Relaxed structures: I4/m Nb21S8(110) on Fm-3m Th(100)

4 cells of Nb21S8(110) on 12 of Th(100), with [001] along [01-5]; the film is strained by −0.4% and −4.8% in the plane and +2.6% along its normal. The learned potential PET-MAD placed the film on the substrate, for up to three pairs of terminations. DFT then relaxed up to 6 Å on each side of the interface, with the rest of the substrate held and the rest of the film rigid, and the same atoms of each slab alone.

The interface (84 Nb, 32 S and 60 Th atoms), relaxed in r2SCAN+rVV10:
176
Lattice="7.102 10.653 0 -7.102 10.653 0 0 0 35.84" pbc="T T F"
Th 0.003 0.007 6.567
Th 0.003 3.558 6.567
Th -3.548 7.109 6.567
Th 0.003 7.109 6.567
Th 3.554 7.109 6.567
Th -3.548 10.66 6.567
Th 0.003 10.66 6.567
Th 3.554 10.66 6.567
Th -3.548 14.211 6.567
Th 0.003 14.211 6.567
Th 3.554 14.211 6.567
Th 0.003 17.762 6.567
Th -1.775 5.331 8.884
Th 1.776 5.331 8.884
Th -5.326 8.882 8.884
Th -1.775 8.882 8.884
Th 1.776 8.882 8.884
Th 5.327 8.882 8.884
Th -5.326 12.433 8.884
Th -1.775 12.433 8.884
Th 1.776 12.433 8.884
Th 5.327 12.433 8.884
Th -1.775 15.984 8.884
Th 1.776 15.984 8.884
Th 0 0 11.235
Th 0 3.551 11.235
Th -3.551 7.102 11.235
Th 0 7.102 11.235
Th 3.551 7.102 11.235
Th -3.551 10.653 11.235
Th 0 10.653 11.235
Th 3.551 10.653 11.235
Th -3.551 14.204 11.235
Th 0 14.204 11.235
Th 3.551 14.204 11.235
Th 0 17.755 11.235
Th 1.667 8.922 13.649
Th 1.834 12.41 13.613
Th -1.745 5.236 13.729
Th 1.81 5.38 13.698
Th 5.294 8.785 13.679
Th 5.282 12.366 13.697
Th -5.393 12.476 13.742
Th -1.813 16.031 13.706
Th -1.989 8.825 13.817
Th 1.817 16.156 13.871
Th -5.417 8.993 14
Th -1.925 12.158 13.99
Th 0.038 14.197 15.632
Th 3.654 9.844 16.182
Th -0.199 7.909 16.343
Th 3.24 13.72 16.425
Th -3.168 14.476 16.398
Th 0.42 3.799 16.473
Th 0.646 11.053 16.488
Th -3.065 6.233 16.62
Th 2.938 6.647 16.63
Th -0.66 18.087 16.619
Th 6.524 11.2 16.836
Th -4.496 11.46 16.873
Nb -2.649 9.725 17.57
Nb -5.093 8.035 17.747
Nb -1.398 12.748 17.89
Nb 0.638 15.721 17.879
Nb -1.676 3.369 18.467
Nb 0.126 6.062 18.483
Nb 1.952 8.746 18.513
Nb 3.657 11.333 18.486
Nb 1.127 13.177 19.031
Nb -2.355 7.715 19.145
Nb -0.564 10.371 19.163
Nb 2.908 15.853 19.17
Nb -4.299 14.85 19.332
Nb -2.464 17.54 19.377
Nb -0.702 20.181 19.4
Nb 1.011 1.635 19.505
S 0.374 3.958 19.717
S 2.22 6.566 19.744
S 3.987 9.243 19.829
S 5.717 11.911 19.757
Nb -5.003 9.64 19.86
Nb -3.219 12.216 19.87
Nb -1.492 14.929 19.867
Nb 0.309 17.599 19.908
Nb 3.586 13.369 20.408
Nb -1.732 5.372 20.454
Nb 0.103 8.01 20.46
Nb 1.827 10.717 20.46
Nb -2.48 9.8 21.126
Nb -0.712 12.491 21.123
Nb 1.043 15.139 21.128
Nb -4.289 7.177 21.16
Nb -0.937 2.912 21.595
Nb 0.861 5.558 21.6
Nb 2.633 8.209 21.628
Nb 4.401 10.908 21.625
S -4.612 11.267 21.675
S -2.847 13.918 21.664
S -1.065 16.578 21.687
S 0.705 19.282 21.678
Nb 3.605 5.631 22.142
Nb 0.032 0.333 22.156
Nb 1.829 2.991 22.163
Nb 5.379 8.296 22.151
Nb -1.802 7.383 22.362
Nb -0.022 10.052 22.362
Nb 1.737 12.722 22.351
Nb 3.516 15.383 22.358
Nb -4.472 9.237 23.197
Nb -2.695 11.898 23.202
Nb -0.924 14.555 23.209
Nb 0.854 17.226 23.209
Nb -0.979 4.879 23.729
Nb 0.796 7.542 23.729
Nb 2.572 10.206 23.729
Nb 4.347 12.869 23.729
Nb -3.704 6.756 24.387
Nb -1.929 9.419 24.387
S -6.239 10.437 24.424
Nb -0.153 12.082 24.387
S -4.463 13.1 24.424
Nb 1.622 14.746 24.387
S -2.688 15.764 24.424
S -0.912 18.427 24.424
Nb 0.171 2.174 24.581
Nb 1.946 4.838 24.581
Nb 3.722 7.501 24.581
Nb 5.497 10.164 24.581
S -1.369 7.103 24.925
S 0.406 9.766 24.925
S 2.182 12.429 24.925
S 3.957 15.092 24.925
Nb -4.28 11.045 25.861
Nb -2.505 13.708 25.861
Nb -0.729 16.371 25.861
Nb 1.046 19.034 25.861
S -0.075 4.255 25.989
S 1.7 6.918 25.989
S 3.476 9.582 25.989
S 5.251 12.245 25.989
Nb -3.159 8.338 26.743
Nb -1.383 11.001 26.743
Nb 0.392 13.664 26.743
Nb 2.168 16.327 26.743
Nb 0.121 0.28 26.945
Nb 1.896 2.943 26.945
Nb -1.947 5.554 26.889
Nb 3.672 5.607 26.945
Nb -0.172 8.217 26.889
Nb 5.447 8.27 26.945
Nb 1.604 10.88 26.889
Nb 3.38 13.544 26.889
Nb -0.886 2.863 27.944
Nb 0.89 5.526 27.944
Nb 2.665 8.19 27.944
S -4.93 9.555 27.868
Nb 4.441 10.853 27.944
S -3.155 12.219 27.868
S -1.379 14.882 27.868
S 0.396 17.545 27.868
S -3.525 6.665 28.594
S -1.749 9.329 28.594
S 0.026 11.992 28.594
S 1.802 14.655 28.594
Nb -5.377 11.78 28.84
Nb -3.602 14.444 28.84
Nb -1.826 17.107 28.84
Nb -0.051 19.77 28.84
Nb -2.861 4.292 29.03
Nb -1.085 6.955 29.03
Nb 0.69 9.618 29.03
Nb 2.466 12.282 29.03
S 1.066 3.487 29.444
S 2.842 6.15 29.444
S 4.617 8.814 29.444
S 6.393 11.477 29.444

The strained slab of I4/m Nb21S8(110) alone (84 Nb and 32 S atoms), relaxed in r2SCAN+rVV10:
116
Lattice="7.102 10.653 0 -7.102 10.653 0 0 0 25.6" pbc="T T F"
Nb -5.068 7.609 7.045
Nb -3.293 10.273 7.045
Nb -1.517 12.936 7.045
Nb 0.258 15.599 7.045
Nb -2.077 3.569 7.511
Nb -0.301 6.232 7.511
Nb 1.474 8.895 7.511
Nb 3.25 11.558 7.511
Nb -2.556 7.833 8.124
Nb -0.781 10.496 8.124
Nb 0.995 13.159 8.124
Nb 2.77 15.823 8.124
S 0.194 3.992 8.546
S 1.969 6.655 8.546
S 3.745 9.318 8.546
S 5.52 11.982 8.546
Nb 0.863 1.619 8.701
Nb 2.638 4.283 8.701
Nb 4.414 6.946 8.701
Nb 6.189 9.609 8.701
Nb -5.123 9.576 8.937
Nb -3.347 12.24 8.937
Nb -1.572 14.903 8.937
Nb 0.204 17.566 8.937
Nb -1.849 5.383 9.506
Nb -0.073 8.046 9.506
Nb 1.702 10.71 9.506
Nb 3.478 13.373 9.506
Nb -4.399 7.145 10.2
Nb -2.623 9.808 10.2
Nb -0.848 12.471 10.2
Nb 0.928 15.135 10.2
Nb -1.008 2.874 10.601
Nb 0.767 5.537 10.601
Nb 2.543 8.2 10.601
Nb 4.318 10.864 10.601
S -4.766 11.265 10.749
S -2.99 13.928 10.749
S -1.215 16.592 10.749
S 0.561 19.255 10.749
Nb -0.08 0.314 11.268
Nb 1.696 2.977 11.268
Nb 3.471 5.641 11.268
Nb 5.247 8.304 11.268
Nb -1.921 7.38 11.437
Nb -0.146 10.043 11.437
Nb 1.63 12.706 11.437
Nb 3.405 15.369 11.437
Nb -4.587 9.212 12.274
Nb -2.812 11.875 12.274
Nb -1.036 14.538 12.274
Nb 0.739 17.202 12.274
Nb -1.087 4.857 12.805
Nb 0.688 7.52 12.805
Nb 2.464 10.184 12.805
Nb 4.239 12.847 12.805
Nb -3.812 6.734 13.463
Nb -2.036 9.398 13.463
S -6.346 10.415 13.5
Nb -0.261 12.061 13.463
S -4.571 13.079 13.5
Nb 1.515 14.724 13.463
S -2.796 15.742 13.5
S -1.02 18.405 13.5
Nb 0.063 2.153 13.657
Nb 1.838 4.816 13.657
Nb 3.614 7.479 13.657
Nb 5.389 10.142 13.657
S -1.477 7.081 14.001
S 0.299 9.744 14.001
S 2.074 12.407 14.001
S 3.85 15.071 14.001
Nb -4.388 11.023 14.937
Nb -2.613 13.686 14.937
Nb -0.837 16.349 14.937
Nb 0.938 19.013 14.937
S -0.183 4.233 15.065
S 1.592 6.897 15.065
S 3.368 9.56 15.065
S 5.143 12.223 15.065
Nb -3.266 8.316 15.819
Nb -1.491 10.979 15.819
Nb 0.285 13.642 15.819
Nb 2.06 16.305 15.819
Nb 0.013 0.258 16.021
Nb 1.788 2.921 16.021
Nb -2.055 5.532 15.965
Nb 3.564 5.585 16.021
Nb -0.279 8.195 15.965
Nb 5.34 8.248 16.021
Nb 1.496 10.859 15.965
Nb 3.272 13.522 15.965
S -5.038 9.534 16.944
S -3.263 12.197 16.944
S -1.487 14.86 16.944
S 0.288 17.523 16.944
Nb -0.994 2.841 17.021
Nb 0.782 5.505 17.021
Nb 2.558 8.168 17.021
Nb 4.333 10.831 17.021
S -3.633 6.644 17.67
S -1.857 9.307 17.67
S -0.082 11.97 17.67
S 1.694 14.633 17.67
Nb -5.485 11.759 17.916
Nb -3.709 14.422 17.916
Nb -1.934 17.085 17.916
Nb -0.158 19.748 17.916
Nb -1.193 6.933 18.107
Nb 0.583 9.597 18.107
Nb 2.358 12.26 18.107
Nb 4.134 14.923 18.107
S 0.958 3.466 18.52
S 2.734 6.129 18.52
S 4.509 8.792 18.52
S 6.285 11.455 18.52

The interface (84 Nb, 32 S and 60 Th atoms), relaxed in r2SCAN+rVV10:
176
Lattice="7.102 10.653 0 -7.102 10.653 0 0 0 38.4" pbc="T T F"
Th 0.003 0.007 7.614
Th 0.003 3.558 7.614
Th -3.548 7.109 7.614
Th 0.003 7.109 7.614
Th 3.554 7.109 7.614
Th -3.548 10.66 7.614
Th 0.003 10.66 7.614
Th 3.554 10.66 7.614
Th -3.548 14.211 7.614
Th 0.003 14.211 7.614
Th 3.554 14.211 7.614
Th 0.003 17.762 7.614
Th -1.775 5.331 9.932
Th 1.776 5.331 9.932
Th -5.326 8.882 9.932
Th -1.775 8.882 9.932
Th 1.776 8.882 9.932
Th 5.327 8.882 9.932
Th -5.326 12.433 9.932
Th -1.775 12.433 9.932
Th 1.776 12.433 9.932
Th 5.327 12.433 9.932
Th -1.775 15.984 9.932
Th 1.776 15.984 9.932
Th 0 0 12.283
Th 0 3.551 12.283
Th -3.551 7.102 12.283
Th 0 7.102 12.283
Th 3.551 7.102 12.283
Th -3.551 10.653 12.283
Th 0 10.653 12.283
Th 3.551 10.653 12.283
Th -3.551 14.204 12.283
Th 0 14.204 12.283
Th 3.551 14.204 12.283
Th 0 17.755 12.283
Th -1.73 5.349 14.666
Th 5.321 8.924 14.667
Th -1.823 9.055 14.72
Th -1.749 15.947 14.714
Th 1.76 5.302 14.812
Th 1.744 8.825 14.806
Th -5.264 12.346 14.799
Th -1.805 12.479 14.845
Th 5.353 12.466 14.784
Th 1.748 12.415 14.856
Th 1.73 16.025 14.874
Th -5.222 8.75 14.953
Th 0.14 21.015 17.232
Th -1.716 7.168 17.326
Th -0.068 10.838 17.307
Th 3.478 14.209 17.252
Th -1.603 17.817 17.317
Th -3.382 14.401 17.401
Th 0.031 3.459 17.529
Th 3.817 10.634 17.571
Th 1.992 7.001 17.825
Th -3.554 10.29 18.345
Th -0.084 14.685 18.273
Th 1.741 17.788 18.4
S -1.827 4.697 19.273
S 1.805 9.786 19.295
S -0.068 7.278 19.637
S 3.555 12.62 19.608
Nb 0.403 1.2 19.794
Nb 2.189 3.874 19.803
Nb 4.057 6.326 19.84
Nb 5.792 9.069 19.779
Nb -0.66 9.691 20.036
Nb 1.094 12.23 19.999
Nb -2.527 7.009 20.14
S -5.963 9.457 20.087
Nb 2.884 15.045 20.134
S -0.6 17.303 20.067
S -2.404 14.616 20.174
S -4.294 12.18 20.367
Nb -1.576 2.74 20.976
Nb 0.031 5.164 20.98
Nb 1.874 8.021 21.086
S -2.89 9.259 21.11
Nb 3.582 10.541 21.052
S -1.108 11.877 21.123
S 0.68 14.474 21.102
S 2.399 17.225 21.167
Nb 0.565 18.475 22.027
Nb 2.958 5.237 22.135
Nb -0.861 7.856 22.146
Nb 4.735 7.906 22.113
Nb 6.525 10.579 22.077
Nb 2.705 13.163 22.121
Nb -1.124 15.776 22.087
Nb 1.21 2.562 22.162
Nb -2.623 5.18 22.208
Nb -4.719 10.434 22.201
Nb 0.913 10.533 22.167
Nb -2.867 13.119 22.249
S -0.663 3.871 23.029
S 1.082 6.514 22.985
S 2.889 9.201 23.034
S 4.67 11.885 22.959
Nb -3.591 7.76 23.133
Nb -1.81 10.416 23.128
Nb -0.008 13.083 23.132
Nb 1.735 15.743 23.13
S 0.573 1.05 24.023
S 2.366 3.728 24.036
S 4.126 6.403 24.02
S 5.899 9.057 24.006
Nb -0.918 5.957 24.431
Nb 0.868 8.619 24.397
Nb 2.652 11.278 24.414
Nb 4.417 13.944 24.418
Nb -5.946 9.361 24.531
Nb -2.375 14.728 24.543
Nb -0.594 17.371 24.507
S -3.409 5.703 24.601
S -1.615 8.362 24.591
S 0.165 11.021 24.605
Nb -4.173 12.04 24.568
S 1.939 13.683 24.59
Nb 0.207 3.263 25.273
Nb 1.983 5.926 25.273
Nb 3.758 8.59 25.273
Nb 5.534 11.253 25.273
Nb -3.392 9.56 25.798
Nb -1.616 12.223 25.798
Nb 0.159 14.886 25.798
Nb 1.935 17.549 25.798
Nb -6.079 11.399 26.601
Nb -4.304 14.062 26.601
Nb -2.528 16.725 26.601
Nb -0.753 19.389 26.601
Nb -2.576 5.151 26.873
Nb -0.801 7.814 26.873
Nb 0.975 10.477 26.873
Nb 2.75 13.141 26.873
S -3.265 7.543 27.319
S -1.49 10.206 27.319
S 0.286 12.869 27.319
S 2.061 15.533 27.319
Nb -1.624 2.579 27.448
Nb 0.152 5.242 27.448
Nb 1.927 7.905 27.448
Nb 3.702 10.568 27.448
Nb -5.408 8.992 27.847
Nb -3.633 11.655 27.847
Nb -1.857 14.318 27.847
Nb -0.082 16.981 27.847
Nb 0.916 2.774 28.556
Nb 2.692 5.437 28.556
Nb 4.467 8.1 28.556
Nb 6.243 10.763 28.556
Nb -2.923 9.24 29.108
Nb -1.147 11.903 29.108
Nb 0.628 14.566 29.108
Nb 2.404 17.23 29.108
S -1.202 4.239 29.335
Nb -1.871 6.608 29.328
S 0.573 6.902 29.335
Nb -0.096 9.271 29.328
S 2.349 9.565 29.335
Nb 1.68 11.934 29.328
S 4.124 12.228 29.335
Nb 3.455 14.598 29.328
Nb -5.518 10.983 29.941
Nb -3.742 13.646 29.941
Nb -1.966 16.31 29.941
Nb -0.191 18.973 29.941
Nb -0.735 2.017 30.486
Nb 1.041 4.68 30.486
Nb 2.816 7.343 30.486
Nb 4.592 10.007 30.486
Nb -4.81 8.542 30.994
Nb -3.035 11.205 30.994
Nb -1.259 13.868 30.994
Nb 0.516 16.532 30.994

The strained slab of I4/m Nb21S8(110) alone (84 Nb and 32 S atoms), relaxed in r2SCAN+rVV10:
116
Lattice="7.102 10.653 0 -7.102 10.653 0 0 0 25.6" pbc="T T F"
S -1.71 4.641 7.022
S 0.065 7.305 7.021
S 1.841 9.968 7.022
S 3.616 12.631 7.021
Nb 0.412 1.109 7.433
Nb 2.187 3.771 7.432
Nb 3.962 6.434 7.433
Nb 5.738 9.098 7.433
Nb -2.323 6.971 7.69
Nb -0.548 9.634 7.69
Nb 1.228 12.297 7.69
Nb 3.003 14.96 7.69
S -6.019 9.397 7.826
S -4.243 12.06 7.826
S -2.468 14.724 7.826
S -0.693 17.387 7.826
Nb -1.563 2.633 8.6
Nb 0.213 5.298 8.6
Nb 1.988 7.96 8.6
S -2.831 9.231 8.616
Nb 3.763 10.624 8.6
S -1.055 11.894 8.616
S 0.72 14.557 8.616
S 2.496 17.221 8.616
Nb 1.296 2.576 9.577
Nb -2.54 5.188 9.624
Nb 3.071 5.24 9.577
Nb -0.765 7.851 9.624
Nb 4.847 7.903 9.577
Nb 1.01 10.514 9.624
Nb 6.622 10.566 9.577
Nb 2.786 13.178 9.624
Nb -4.593 10.403 9.757
Nb -2.818 13.066 9.757
Nb -1.042 15.729 9.756
Nb 0.733 18.392 9.756
S -0.563 3.878 10.532
S 1.212 6.541 10.532
S 2.988 9.204 10.532
S 4.763 11.867 10.532
Nb -3.492 7.748 10.638
Nb -1.717 10.411 10.638
Nb 0.059 13.074 10.638
Nb 1.834 15.738 10.638
S 0.662 1.048 11.559
S 2.438 3.712 11.559
S 4.213 6.375 11.559
S 5.989 9.038 11.559
Nb -0.805 5.944 11.949
Nb 0.971 8.607 11.948
Nb 2.746 11.271 11.948
Nb 4.522 13.934 11.948
S -3.297 5.689 12.112
S -1.522 8.352 12.112
Nb -5.865 9.37 12.091
S 0.254 11.015 12.112
Nb -4.089 12.033 12.091
S 2.029 13.679 12.112
Nb -2.314 14.696 12.091
Nb -0.539 17.36 12.091
Nb 0.285 3.252 12.8
Nb 2.061 5.915 12.8
Nb 3.836 8.579 12.8
Nb 5.612 11.242 12.8
Nb -3.313 9.549 13.326
Nb -1.538 12.212 13.326
Nb 0.238 14.875 13.326
Nb 2.013 17.538 13.326
Nb -6.001 11.388 14.129
Nb -4.226 14.051 14.129
Nb -2.45 16.714 14.129
Nb -0.675 19.378 14.129
Nb -2.498 5.14 14.401
Nb -0.723 7.803 14.401
Nb 1.053 10.466 14.401
Nb 2.828 13.13 14.401
S -3.187 7.532 14.847
S -1.411 10.195 14.847
S 0.364 12.858 14.847
S 2.14 15.522 14.847
Nb -1.546 2.568 14.976
Nb 0.23 5.231 14.976
Nb 2.005 7.894 14.976
Nb 3.781 10.557 14.976
Nb -5.33 8.981 15.375
Nb -3.555 11.644 15.375
Nb -1.779 14.307 15.375
Nb -0.004 16.97 15.375
Nb 0.994 2.763 16.084
Nb 2.77 5.426 16.084
Nb 4.545 8.089 16.084
Nb 6.321 10.752 16.084
Nb -2.845 9.229 16.636
Nb -1.069 11.892 16.636
Nb 0.706 14.556 16.636
Nb 2.482 17.219 16.636
S -1.124 4.228 16.863
Nb -1.793 6.597 16.855
S 0.651 6.891 16.863
Nb -0.018 9.26 16.855
S 2.427 9.554 16.863
Nb 1.758 11.924 16.855
S 4.202 12.217 16.863
Nb 3.533 14.587 16.855
Nb -5.439 10.972 17.469
Nb -3.664 13.635 17.469
Nb -1.888 16.299 17.469
Nb -0.113 18.962 17.469
Nb -0.656 2.006 18.014
Nb 1.119 4.669 18.014
Nb 2.894 7.332 18.014
Nb 4.67 9.995 18.014
Nb -4.732 8.531 18.522
Nb -2.956 11.194 18.522
Nb -1.181 13.857 18.522
Nb 0.595 16.52 18.522
